Relaxed surfaces of Ba6Ti3Te2O18 (Cm)

Miller indices refer to the conventional cell with roughly a = 9.9 Å, b = 5.7 Å, c = 14.4 Å, beta = 103.2°. A slab's termination, or an adsorbate's site, needn't be the most stable one. Unless it was free, the lattice is the bulk crystal's, which may come from another functional.

A (001) slab (6 Ba, 18 O, 2 Te and 3 Ti atoms), relaxed in r2SCAN with the first 9 atoms held:
29
Lattice="5.6857 0 0 -2.8428 4.9885 0 0 0 28.1594" pbc="T T F"
Ba 2.843 1.627 12.945
O 0 1.809 12.889
O -1.437 4.225 12.951
O 1.437 4.225 12.951
Ti 2.843 4.829 14.077
Ba 0 3.256 15.241
O 2.843 3.395 15.202
O 1.461 0.875 15.261
O 4.224 0.875 15.261
Ba 0 3.394 8.128
O 1.444 0.958 8.405
O 4.241 0.958 8.405
O 2.843 3.337 8.448
Te 2.843 1.714 9.36
Ba 0 0.048 10.479
O 2.843 0.189 10.625
O -1.412 2.6 10.644
O 1.412 2.6 10.644
Ti 0 3.257 11.797
Ti 2.843 1.497 16.376
O 2.843 0.023 17.523
O -1.38 2.505 17.543
O 1.38 2.505 17.543
Ba 2.843 4.921 17.696
Te 0 3.222 18.819
O -1.366 4.077 19.746
O 1.366 4.077 19.746
O 0 1.639 19.783
Ba 2.843 1.57 20.048
